Relaxed structures: amorphous Cu45Zr19B18Ir18

A learned potential made each cell by melting and quenching, and DFT then relaxed it at 0 K.

A cell of the glass, with its volume free (B18Cu44Ir18Zr19), relaxed in r2SCAN:
99
Lattice="10.9893 0 0 0 10.9893 0 0 0 10.9893" pbc="T T T"
Cu 4.23 0.979 0.072
B 6.638 5.333 0.102
Cu 3.662 9.568 0.063
Ir 1.614 0.181 0.253
Zr 0.188 2.331 0.315
Zr 7.892 3.169 0.329
Ir 0.259 7.631 0.422
Zr 8.772 6.632 0.489
Cu 7.577 9.22 0.82
Ir 1.897 4.868 0.852
Zr 3.377 7.06 0.999
B 5.449 9.065 1.269
Cu 2.731 2.44 1.387
Cu 6.12 0.038 1.595
Ir 6.188 7.128 1.568
Cu 10.13 4.291 1.661
B 10.782 0.295 1.877
Cu 5.442 2.343 1.851
Cu 8.642 0.276 1.981
Cu 3.639 0.021 2.098
Cu 6.362 4.608 2.13
Zr 1.48 9.275 2.232
B 8.325 4.671 2.345
Cu 9.742 8.746 2.374
B 2.335 5.545 2.833
Ir 4.008 4.429 2.882
Zr 0.144 6.438 2.906
Cu 10.049 2.038 2.955
Cu 7.635 2.736 3.126
Cu 4.55 8.894 3.09
Ir 1.363 0.868 3.18
Ir 1.201 3.819 3.283
Ir 8.293 6.397 3.483
Zr 7.451 9.122 3.564
Ir 2.721 7.366 3.733
Zr 3.684 2.077 3.99
Ir 5.385 0.015 4.142
Cu 9.568 4.173 4.104
Zr 5.556 6.35 4.145
B 3.129 10.535 4.096
Zr 10.384 10.612 4.606
Ir 7.976 0.72 4.651
B 9.09 2.372 5.003
B 1.159 7.226 5.068
B 2.084 0.405 5.208
Ir 10.174 8.002 5.224
Cu 7.394 3.848 5.432
Cu 5.003 3.901 5.365
Zr 2.669 5.074 5.436
B 8.892 5.778 5.433
Cu 1.828 9.215 5.435
Zr 0.681 2.491 5.47
Cu 5.753 8.704 5.487
Cu 10.956 5.468 5.566
B 6.576 10.678 5.842
Cu 7.703 7.348 5.952
Cu 3.728 7.701 6.129
Cu 5.865 1.746 6.174
Cu 8.349 9.654 6.425
Ir 3.172 2.094 6.536
Zr 4.043 10.541 6.547
Cu 9.538 3.698 6.582
Cu 9.46 1.196 6.787
Ir 5.665 6.008 6.806
B 0.132 9.202 6.85
Ir 1.057 0.179 7.11
Ir 1.326 7.174 7.15
B 5.977 3.8 7.194
Cu 8.067 5.38 7.372
B 1.973 3.653 7.478
Cu 7.648 2.609 7.753
Cu 6.06 8.597 7.777
Cu 7.033 0.136 7.859
Cu 0.2 4.878 7.929
B 2.209 5.398 7.867
Ir 4.022 4.194 8.037
Zr 9.781 7.338 8.126
Cu 0.137 2.437 8.307
Cu 9.941 10.198 8.258
Zr 4.051 6.881 8.703
Ir 5.435 2.011 8.922
Zr 2.666 1.493 9.077
Cu 9.204 3.95 9.075
Cu 6.611 4.434 9.125
Zr 1.543 9.251 9.119
Cu 4.954 10.434 9.14
Cu 7.061 6.772 9.197
Cu 7.927 9.155 9.246
B 0.35 0.502 9.329
Cu 9.226 1.335 9.315
Cu 1.847 3.974 9.544
Cu 1.535 6.473 9.652
Cu 5.73 8.462 10.289
Cu 7.24 0.351 10.385
Cu 10.731 5.086 10.465
B 5.387 6.389 10.692
Zr 4.449 4.13 10.845
B 5.945 1.907 10.874
Zr 9.994 9.936 10.931

A cell of the glass, with its volume free (B18Cu46Ir18Zr19), relaxed in r2SCAN:
101
Lattice="11.056 0 0 0 11.056 0 0 0 11.056" pbc="T T T"
Zr 10.299 5.77 0.081
Ir 7.701 6.46 0.186
B 8.348 2.089 0.57
Cu 2.417 6.44 0.578
Cu 1.089 10.013 0.711
Zr 7.321 10.573 0.897
Ir 10.082 0.783 0.992
B 8.355 8.33 1.143
Zr 3.777 4.009 1.281
Ir 5.106 6.257 1.406
Cu 5.203 8.91 1.645
Ir 1.158 2.825 1.737
Cu 5.01 1.449 1.763
Cu 9.551 3.514 1.757
Cu 0.621 7.762 1.795
B 0.945 0.748 1.874
Cu 3.434 10.62 1.919
Cu 9.966 9.471 2.112
Zr 6.892 4.119 2.166
Ir 0.564 5.228 2.222
Cu 2.919 8.31 2.445
Ir 7.707 1.579 2.515
B 7.817 8.842 2.662
Zr 9.085 6.662 2.842
Cu 2.801 6.048 2.974
Cu 1.247 10.123 3.014
B 4.63 0.364 3.545
B 6.476 6.357 3.468
Ir 6.355 10.236 3.565
Zr 10.225 1.425 3.651
Zr 2.563 1.564 3.67
Cu 5.019 2.705 3.775
B 0.796 3.531 3.75
Cu 4.958 7.815 3.78
Cu 9.908 4.289 4.084
Ir 4.907 5.189 4.067
Cu 0.135 8.351 4.293
B 7.84 0.546 4.403
Cu 9.2 9.872 4.388
Cu 0.66 6.05 4.509
Ir 7.475 7.88 4.551
Cu 7.662 2.701 4.787
Cu 2.558 4.276 4.772
Cu 7.599 5.161 4.762
Zr 3.403 9.738 5.002
Cu 3.123 6.778 5.236
Ir 0.465 10.793 5.237
B 7.406 10.165 5.495
Ir 0.764 2.506 5.594
Zr 5.734 0.984 5.724
B 2.142 0.632 6.067
Ir 5.6 3.708 6.114
Cu 8.714 0.802 6.248
B 10.562 9.225 6.175
Cu 9.234 3.685 6.269
Cu 3.28 2.34 6.415
Zr 5.72 6.518 6.386
Cu 1.087 7.375 6.434
Cu 0.439 4.816 6.521
Zr 9.254 6.487 6.507
Ir 5.692 9.395 6.544
B 7.39 4.565 6.81
Ir 8.573 8.997 6.853
Cu 1.7 9.719 7.12
Zr 2.968 5.017 7.574
Ir 3.485 7.864 7.57
B 5.018 2.288 7.672
Cu 7.408 2.517 7.704
Cu 10.371 10.812 7.73
Cu 10.09 2.123 7.761
Cu 1.548 1.192 7.931
Zr 3.992 0.03 8.133
Cu 10.798 8.465 8.092
Cu 0.937 3.406 8.506
Cu 7.078 7.717 8.504
B 5.198 8.515 8.451
Cu 5.67 4.194 8.587
Cu 9.805 4.45 8.6
Cu 0.513 6.117 8.608
B 1.69 8.112 8.564
Cu 7.643 5.433 8.684
Zr 7.149 10.489 8.698
Ir 3.52 2.867 9.091
Cu 9.239 7.257 9.293
B 2.419 6.735 9.425
Cu 1.391 10.152 9.362
Cu 0.07 1.035 9.698
Ir 8.595 1.358 9.69
Zr 4.751 6.275 9.745
Zr 9.859 9.793 10.324
Zr 5.991 2.239 10.379
Cu 1.823 4.448 10.43
Cu 0.705 7.906 10.361
Cu 5.902 8.567 10.431
Cu 10.6 3.112 10.61
Cu 8.21 3.953 10.632
B 7.891 8.517 10.558
Zr 3.288 8.809 10.627
Ir 4.84 10.961 10.672
Zr 2.431 1.334 10.892
B 6.25 4.806 10.998

A cell of the glass, with its volume free (B18Cu44Ir18Zr19), relaxed in r2SCAN:
99
Lattice="11.0012 0 0 0 11.0012 0 0 0 11.0012" pbc="T T T"
Cu 7.393 10.459 0.074
Cu 5.623 3.456 0.242
Ir 2.638 7.788 0.205
Cu 7.862 6.025 0.518
Zr 5 0.792 0.639
Cu 1.192 2.989 0.807
Zr 9.744 1.525 0.959
Ir 2.288 0.585 1.052
Ir 7.998 3.433 1.115
B 9.333 9.922 1.135
Ir 1.318 5.472 1.343
Cu 9.904 6.399 1.623
Zr 7.083 8.427 1.728
Cu 3.46 2.802 1.893
Cu 4.644 7.232 1.858
Cu 6.157 5.333 1.964
B 7.298 1.654 2.062
Cu 0.809 7.9 2.081
B 2.586 6.809 2.19
Cu 0.163 10.414 2.33
Ir 10.473 3.916 2.494
Zr 3.049 9.515 2.456
Ir 8.38 10.966 2.644
B 8.566 4.718 2.747
Ir 5.84 2.957 2.847
Cu 3.857 5.087 2.752
Cu 9.663 8.582 2.9
Cu 5.961 10.926 3.077
Zr 1.147 1.739 3.289
Cu 3.828 0.963 3.545
Cu 1.846 4.308 3.593
Ir 8.037 6.583 3.557
B 7.241 4.55 3.823
Cu 5.264 8.615 3.828
Zr 8.588 2.509 4.13
Zr 0.043 6.226 4.182
Ir 3.009 7.291 4.158
Cu 0.784 9.013 4.201
Cu 7.621 9.052 4.196
Cu 10.096 10.946 4.491
Cu 3.892 3.341 4.567
B 10.854 3.486 4.565
Zr 5.612 6.094 4.706
Cu 5.777 1.73 4.998
B 6.527 3.714 5.084
B 10.755 1.963 5.345
Cu 5.011 10.393 5.271
Ir 9.471 7.958 5.533
Cu 2.749 9.663 5.526
Ir 7.632 0.085 5.611
Cu 1.183 0.503 5.681
B 1.743 7.719 5.726
Ir 1.589 3.263 5.907
Zr 8.418 5.439 6.098
Zr 2.92 5.521 6.313
Cu 4.472 8.104 6.255
Cu 0.441 9.242 6.525
Zr 3.699 1.46 6.612
Ir 10.027 3.345 6.833
Zr 7.13 8.553 6.774
B 5.931 0.197 6.893
Ir 5.458 4.171 6.877
Cu 0.326 6.733 6.95
Zr 9.71 0.416 7.064
Zr 7.377 2.366 7.119
B 6.452 6.048 7.197
B 2.117 10.713 7.311
B 0.943 4.528 7.497
Cu 1.294 1.708 7.927
Cu 3.099 3.589 8.184
Cu 4.841 6.596 8.168
Zr 2.473 8.39 8.189
Cu 9.752 8.499 8.207
B 5.071 0.194 8.333
Cu 10.229 5.252 8.555
Cu 0.568 10.388 8.574
Cu 7.1 10.864 8.572
Ir 2.002 5.883 8.886
Ir 7.445 7.038 8.927
Cu 5.14 2.4 9.028
Ir 3.19 10.978 9.136
Cu 9.592 2.366 9.199
Zr 7.46 4.391 9.341
B 7.89 9.148 9.294
Cu 0.858 3.571 9.459
B 3.747 6.929 9.745
Cu 9.397 10.781 9.708
Zr 5.23 8.989 9.813
B 9.181 6.293 9.966
Cu 7.359 1.758 10.129
Cu 0.658 1.187 10.153
Cu 2.98 2.275 10.246
Cu 0.155 6.795 10.376
Cu 5.587 6.354 10.702
Ir 9.008 8.305 10.816
Cu 10.017 4.469 10.889
Zr 3.372 4.799 10.907
Zr 0.581 9.518 10.953
B 3.147 9.875 10.968

A cell of the glass, with its volume free (B18Cu46Ir18Zr19), relaxed in r2SCAN:
101
Lattice="11.08 0 0 0 11.08 0 0 0 11.08" pbc="T T T"
Zr 6.593 0.696 0.083
Zr 0.895 9.225 0.255
Cu 3.908 9.287 0.404
Cu 1.27 5.383 0.745
Cu 2.878 7.165 0.706
Cu 8.944 9.035 0.744
Ir 3.748 1.555 0.803
Cu 1.722 3.046 0.811
Cu 7.32 4.964 0.819
Ir 6.385 9.262 0.917
Cu 10.397 7.077 0.954
B 2.58 10.855 0.955
Cu 5.639 3.319 1.278
Cu 10.006 0.537 1.359
Zr 10.082 4.02 1.448
B 5.406 5.556 1.669
Cu 7.981 2.257 1.803
Cu 3.277 5.32 2.322
B 6.785 6.325 2.435
Cu 7.974 10.822 2.392
Zr 4.718 10.841 2.517
B 9.522 7.794 2.637
Ir 2.399 9.153 2.581
Zr 1.298 1.049 2.689
Ir 10.626 9.471 2.714
Ir 8.828 5.902 2.783
Cu 3.688 2.978 2.902
Zr 4.747 7.64 2.92
Ir 7.528 8.317 3.023
Ir 1.264 3.916 3.136
Zr 0.915 6.838 3.058
Cu 5.976 2.097 3.282
B 10.304 0.108 3.78
Cu 7.735 3.776 3.781
Ir 5.389 4.94 3.768
B 2.708 10.71 3.892
Cu 8.65 1.508 4.001
Cu 6.624 0.055 4.402
Zr 10.281 4.783 4.738
B 2.733 7.76 4.743
Cu 9.85 7.779 4.674
B 4.829 3.26 4.764
Cu 8.831 9.954 4.814
B 1.078 2.787 4.866
Ir 3.963 9.543 5.009
Zr 3.386 1.428 5.122
Zr 2.835 4.772 5.244
Zr 7.315 6.327 5.222
Cu 6.421 8.862 5.2
Zr 0.93 9.648 5.178
Ir 10.799 1.315 5.372
Cu 6.37 2.23 5.631
Ir 4.597 6.874 5.557
Ir 0.987 6.823 5.751
Ir 8.796 3.143 6.174
Cu 8.272 0.625 6.361
Cu 5.46 4.453 6.555
Ir 1.657 2.512 6.924
Ir 9.589 6.746 6.94
Zr 5.773 10.867 6.91
B 0.645 0.349 7.008
Cu 2.833 8.21 6.991
Cu 7.997 8.818 7.092
Ir 2.724 10.858 7.146
B 8.845 4.837 7.284
Cu 9.93 10.1 7.276
B 2.326 6.223 7.425
Cu 4.379 2.115 7.61
Cu 5.765 8.117 7.585
Zr 0.448 4.707 7.748
B 4.128 9.456 7.894
Cu 3.271 4.266 8.015
Zr 7.15 2.778 8.214
Cu 7.066 5.937 8.246
Cu 4.379 6.297 8.159
Cu 0.811 7.624 8.226
Zr 10.175 1.686 8.271
B 1.358 0.884 8.523
Cu 7.839 0.116 8.721
B 5.354 4.556 8.795
B 9.28 5.957 8.773
Cu 0.721 9.988 8.75
B 5.82 0.896 8.968
Cu 3.292 8.3 9.396
Cu 9.969 8.272 9.36
Cu 2.314 2.688 9.498
Cu 5.547 9.72 9.471
Zr 3.503 0.215 9.643
Cu 2.174 6.175 9.563
Cu 7.722 8.916 9.656
Ir 8.67 4.309 9.81
Cu 5.047 2.609 9.909
B 6.525 4.431 10.021
Cu 10.876 5.957 10.076
Cu 9.748 10.661 10.118
Cu 0.098 3.44 10.151
Cu 8.456 6.778 10.592
Ir 1.015 0.794 10.715
Cu 9.095 1.921 10.716
Zr 5.68 7.076 10.7
Zr 3.84 4.653 10.878

A cell of the glass, with its volume free (B18Cu44Ir18Zr19), relaxed in r2SCAN:
99
Lattice="11.0056 0 0 0 11.0056 0 0 0 11.0056" pbc="T T T"
Cu 0.327 1.205 0.196
Cu 5.369 1.409 0.227
B 4.024 9.118 0.234
Cu 2.737 1.439 0.429
Cu 10.951 9.507 0.42
Zr 8.265 0.969 0.587
Zr 10.106 6.812 0.712
B 7.576 6.522 0.824
Ir 5.828 9.974 0.849
B 10.084 2.896 1.043
Cu 2.317 10.004 0.983
Cu 4.172 3.209 1.136
Cu 3.242 5.413 1.146
Ir 5.79 5.374 1.119
Ir 8.467 9.293 1.19
Cu 8.101 4.314 1.332
B 1.293 8.24 1.78
Cu 6.534 7.793 2.04
Cu 6.361 2.716 2.091
Cu 1.314 6.155 2.074
Ir 10.373 4.508 2.309
Cu 10.408 1.449 2.481
Zr 1.754 3.216 2.542
Zr 3.864 8.058 2.511
Zr 4.409 0.578 2.597
B 4.605 4.632 2.616
B 9.209 10.715 2.607
Cu 1.577 0.318 2.85
Cu 8.171 6.258 2.828
Ir 10.703 9.349 2.926
B 5.943 9.498 3.023
Ir 7.194 0.201 3.139
B 1.814 9.22 3.092
Cu 8.403 2.616 3.439
Cu 10.366 6.941 3.564
Ir 4.418 2.962 3.926
B 6.335 1.899 4.013
Cu 3.246 5.377 3.951
Cu 1.723 7.34 4.226
Zr 8.304 8.785 4.181
B 2.71 1.446 4.3
B 0.965 1.625 4.283
Cu 5.999 7.466 4.316
Zr 6.599 4.579 4.387
Cu 0.746 5.167 4.388
Cu 10.591 2.985 4.515
Cu 3.077 10.108 4.461
Ir 9.208 4.985 4.808
Zr 10.022 0.278 4.967
Cu 5.412 10.029 4.968
Cu 0.917 9.252 5.219
Ir 2.07 3.28 5.329
Ir 3.841 7.699 5.585
Cu 7.06 0.802 5.731
Cu 8.611 2.702 5.968
B 5.388 6.4 6.021
Cu 7.616 6.566 5.96
Ir 1.627 0.634 6.096
Cu 4.35 4.591 6.24
Cu 2.149 5.683 6.229
Zr 4.187 1.705 6.335
Zr 10.332 6.898 6.468
B 8.505 8.361 6.538
Cu 6.351 3.239 6.936
Zr 6.203 8.543 7.099
Zr 0.016 3.606 7.236
Cu 1.692 7.836 7.151
Cu 8.524 10.272 7.202
Zr 3.288 9.801 7.338
Cu 10.315 1.087 7.441
Cu 0.222 9.848 7.414
Cu 8.427 4.723 7.464
Ir 5.723 10.968 7.785
Ir 6.045 5.816 7.976
Ir 2.64 3.649 8.063
Cu 3.714 6.806 8.067
Cu 1.389 5.844 8.532
Ir 8.285 7.545 8.505
Zr 7.932 1.709 8.578
Zr 1.858 1.305 8.73
B 6.876 4.014 8.762
Cu 4.789 2.119 8.999
Cu 10.073 5.6 9.106
Ir 0.009 7.992 9.138
B 10.485 1.914 9.368
Cu 10.017 10.738 9.497
Cu 1.478 9.929 9.628
Cu 7.621 9.857 9.6
Zr 4.343 4.646 9.76
B 6.078 0.131 9.879
Ir 3.929 10.643 9.87
Cu 7.697 5.483 10.01
Ir 9.34 3.453 10.195
B 9.328 8.721 10.166
Zr 5.633 7.499 10.307
Zr 1.033 3.943 10.47
Zr 2.238 7.524 10.577
Cu 6.654 3.294 10.651
B 8.013 7.671 10.666
